Relaxed structures: Pnma Ca2Ge(100) on P42/mnm SnO2(101)

2 cells of Ca2Ge(100) on 3 of SnO2(101), with [010] along [010]; the film is strained by −1.5% and −4.5% in the plane and +2.1% along its normal. The learned potential PET-MAD placed the film on the substrate, for up to three pairs of terminations. DFT then relaxed up to 6 Å on each side of the interface, with the rest of the substrate held and the rest of the film rigid, and the same atoms of each slab alone.

The interface (48 Ca, 24 Ge, 84 O and 42 Sn atoms), relaxed in r2SCAN+rVV10:
198
Lattice="4.7519 0 0 0 17.195 0 0 0 56" pbc="T T F"
O 0.876 0.989 6.956
O 1.494 3.852 6.955
O 0.876 6.72 6.956
O 1.494 9.583 6.955
O 0.876 12.452 6.956
O 1.494 15.315 6.955
Sn 2.195 2.227 7.829
Sn 0.182 5.092 7.829
Sn 2.195 7.959 7.829
Sn 0.182 10.824 7.829
Sn 2.195 13.69 7.829
Sn 0.182 16.555 7.829
O 3.286 0.513 8.527
O 3.84 3.379 8.529
O 3.286 6.245 8.527
O 3.84 9.11 8.529
O 3.286 11.977 8.527
O 3.84 14.842 8.529
O 1.455 2.027 9.71
O 0.92 4.892 9.711
O 1.455 7.759 9.71
O 0.92 10.623 9.711
O 1.455 13.49 9.71
O 0.92 16.355 9.711
Sn 2.407 0.357 10.436
Sn 4.72 3.222 10.436
Sn 2.407 6.088 10.436
Sn 4.72 8.953 10.436
Sn 2.407 11.82 10.436
Sn 4.72 14.685 10.436
O 3.825 1.568 11.257
O 3.3 4.433 11.255
O 3.825 7.3 11.257
O 3.3 10.165 11.255
O 3.825 13.031 11.257
O 3.3 15.896 11.255
O 1.452 0.232 12.284
O 0.923 3.098 12.284
O 1.452 5.964 12.284
O 0.923 8.829 12.284
O 1.452 11.695 12.284
O 0.923 14.561 12.284
Sn 0 1.436 13.096
Sn 2.376 4.302 13.096
Sn 0 7.168 13.096
Sn 2.376 10.034 13.096
Sn 0 12.899 13.096
Sn 2.376 15.765 13.096
O 3.3 2.64 13.908
O 3.828 5.506 13.908
O 3.3 8.372 13.908
O 3.828 11.238 13.908
O 3.3 14.104 13.908
O 3.828 16.97 13.908
O 0.923 1.306 14.941
O 1.452 4.172 14.941
O 0.923 7.037 14.941
O 1.452 9.903 14.941
O 0.923 12.769 14.941
O 1.452 15.635 14.941
Sn 2.376 2.51 15.753
Sn 0 5.376 15.753
Sn 2.376 8.242 15.753
Sn 0 11.107 15.753
Sn 2.376 13.973 15.753
Sn 0 16.839 15.753
O 3.3 0.848 16.565
O 3.828 3.714 16.565
O 3.3 6.58 16.565
O 3.828 9.446 16.565
O 3.3 12.312 16.565
O 3.828 15.178 16.565
O 1.452 2.38 17.598
O 0.923 5.246 17.598
O 1.452 8.111 17.598
O 0.923 10.977 17.598
O 1.452 13.843 17.598
O 0.923 16.709 17.598
Sn 2.376 0.718 18.41
Sn 0 3.584 18.41
Sn 2.376 6.45 18.41
Sn 0 9.316 18.41
Sn 2.376 12.181 18.41
Sn 0 15.047 18.41
O 3.828 1.922 19.222
O 3.3 4.788 19.222
O 3.828 7.654 19.222
O 3.3 10.52 19.222
O 3.828 13.386 19.222
O 3.3 16.251 19.222
O 1.475 0.597 20.278
O 0.882 3.49 20.309
O 1.47 6.317 20.307
O 0.889 9.179 20.31
O 1.479 12.046 20.274
O 0.96 14.926 20.261
Sn 2.379 10.352 21.039
Sn 0.036 13.278 21.016
Sn 0.004 1.784 21.055
Sn 2.386 4.639 21.079
Sn 4.731 7.469 21.075
Sn 2.418 16.124 21.053
O 3.864 11.59 21.804
O 3.844 0.138 21.866
O 3.25 2.947 21.875
O 3.301 8.713 21.862
O 3.771 5.857 22.032
O 3.428 14.509 21.965
O 1.044 13.098 22.873
O 1.577 16.013 22.93
O 0.83 1.682 22.966
O 0.793 7.388 23
O 1.676 10.335 23.043
O 1.546 4.567 23.067
Sn 0.031 11.489 23.556
Sn 2.387 2.817 23.723
Sn 2.418 8.375 23.698
Sn 4.75 17.062 23.707
Sn 2.408 14.286 23.753
Sn 4.737 5.575 23.87
O 3.959 3.838 24.584
O 3.583 12.844 24.595
O 2.371 1.601 25.285
O 0.049 10.52 25.263
O 1.721 14.768 25.54
Ca 2.454 11.082 25.62
O 0.085 6.412 25.666
Ca 4.477 2.302 26.227
Ca 4.718 8.555 26.301
Ca 2.248 16.799 26.402
Ca 0.035 13.884 26.807
Ca 4.723 5.378 27.685
Ge 2.354 9.442 28.047
Ge 2.312 3.587 28.172
Ge 4.645 16.707 28.229
Ge 2.328 11.957 28.289
Ca 4.731 2.097 29.749
Ca 4.739 10.646 29.811
Ca 2.306 16.31 30.108
Ca 2.371 7.555 30.346
Ca 2.364 4.28 31.065
Ca 2.385 12.937 31.125
Ge 4.745 5.904 31.783
Ge 2.367 1.565 32.046
Ge 2.367 10.162 32.046
Ge 0.01 14.447 31.996
Ca 4.741 0.036 32.728
Ca 4.741 8.633 32.728
Ca 4.742 3.429 33.758
Ca 4.742 12.026 33.758
Ca 2.37 6.538 34.073
Ca 2.37 15.136 34.073
Ca 2.367 1.336 35.102
Ca 2.367 9.934 35.102
Ge 4.743 8.409 35.785
Ge 4.743 17.006 35.785
Ge 2.368 4.108 35.935
Ge 2.368 12.706 35.935
Ca 4.745 5.636 36.614
Ca 4.745 14.234 36.614
Ca 4.745 2.244 37.645
Ca 4.745 10.842 37.645
Ca 2.364 7.733 37.957
Ca 2.364 16.331 37.957
Ca 2.368 4.338 38.987
Ca 2.368 12.935 38.987
Ge 4.744 5.861 39.677
Ge 4.744 14.458 39.677
Ge 2.367 1.565 39.819
Ge 2.367 10.162 39.819
Ca 4.741 0.036 40.501
Ca 4.741 8.633 40.501
Ca 4.742 3.429 41.53
Ca 4.742 12.026 41.53
Ca 2.37 6.538 41.846
Ca 2.37 15.136 41.846
Ca 2.367 1.336 42.874
Ca 2.367 9.934 42.874
Ge 4.743 8.409 43.557
Ge 4.743 17.006 43.557
Ge 2.368 4.108 43.707
Ge 2.368 12.706 43.707
Ca 4.745 5.652 44.336
Ca 4.745 14.25 44.336
Ca 4.746 2.23 45.435
Ca 4.746 10.828 45.435
Ca 2.367 7.771 45.845
Ca 2.367 16.369 45.845
Ca 2.369 4.439 46.704
Ca 2.369 13.036 46.704
Ge 4.746 5.908 47.28
Ge 4.746 14.506 47.28
Ge 2.358 1.663 47.905
Ge 2.358 10.26 47.905
Ca 4.734 8.426 48.571
Ca 4.734 17.023 48.571
Ca 4.738 3.405 48.965
Ca 4.738 12.002 48.965

The strained slab of Pnma Ca2Ge(100) alone (48 Ca and 24 Ge atoms), relaxed in r2SCAN+rVV10:
72
Lattice="4.7519 0 0 0 17.195 0 0 0 35.84" pbc="T T F"
Ca 3.531 6.893 6.763
Ca 3.532 15.491 6.762
Ca 3.531 1.876 7.113
Ca 3.53 10.473 7.114
Ge 1.155 0.029 7.832
Ge 1.154 8.627 7.833
Ge 3.533 4.385 8.426
Ge 3.534 12.983 8.426
Ca 1.157 5.849 9.001
Ca 1.158 14.447 9
Ca 1.157 2.487 9.843
Ca 1.157 11.085 9.844
Ca 3.535 8.057 10.298
Ca 3.535 16.654 10.298
Ca 3.534 4.613 11.363
Ca 3.534 13.21 11.363
Ge 1.159 6.182 12.031
Ge 1.159 14.78 12.03
Ge 3.536 1.862 12.155
Ge 3.536 10.459 12.155
Ca 1.159 0.333 12.837
Ca 1.159 8.93 12.837
Ca 1.159 3.726 13.867
Ca 1.159 12.323 13.867
Ca 3.54 6.835 14.182
Ca 3.54 15.433 14.182
Ca 3.537 1.633 15.211
Ca 3.537 10.231 15.211
Ge 1.161 0.108 15.894
Ge 1.161 8.706 15.894
Ge 3.537 4.405 16.044
Ge 3.537 13.003 16.044
Ca 1.163 5.934 16.723
Ca 1.163 14.531 16.723
Ca 1.162 2.541 17.755
Ca 1.162 11.139 17.755
Ca 3.534 8.03 18.066
Ca 3.534 16.628 18.066
Ca 3.537 4.635 19.096
Ca 3.537 13.232 19.096
Ge 1.162 6.158 19.786
Ge 1.162 14.755 19.786
Ge 3.536 1.862 19.928
Ge 3.536 10.459 19.928
Ca 1.159 0.333 20.61
Ca 1.159 8.93 20.61
Ca 1.159 3.726 21.64
Ca 1.159 12.323 21.64
Ca 3.54 6.835 21.955
Ca 3.54 15.433 21.955
Ca 3.537 1.633 22.983
Ca 3.537 10.231 22.983
Ge 1.161 0.108 23.666
Ge 1.161 8.706 23.666
Ge 3.537 4.405 23.816
Ge 3.537 13.003 23.816
Ca 1.163 5.949 24.445
Ca 1.163 14.547 24.445
Ca 1.164 2.527 25.544
Ca 1.164 11.125 25.544
Ca 3.537 8.069 25.954
Ca 3.537 16.666 25.954
Ca 3.539 4.736 26.813
Ca 3.539 13.333 26.813
Ge 1.164 6.205 27.389
Ge 1.164 14.803 27.389
Ge 3.528 1.96 28.014
Ge 3.528 10.557 28.014
Ca 1.151 0.125 28.68
Ca 1.151 8.723 28.68
Ca 1.156 3.702 29.074
Ca 1.156 12.3 29.074
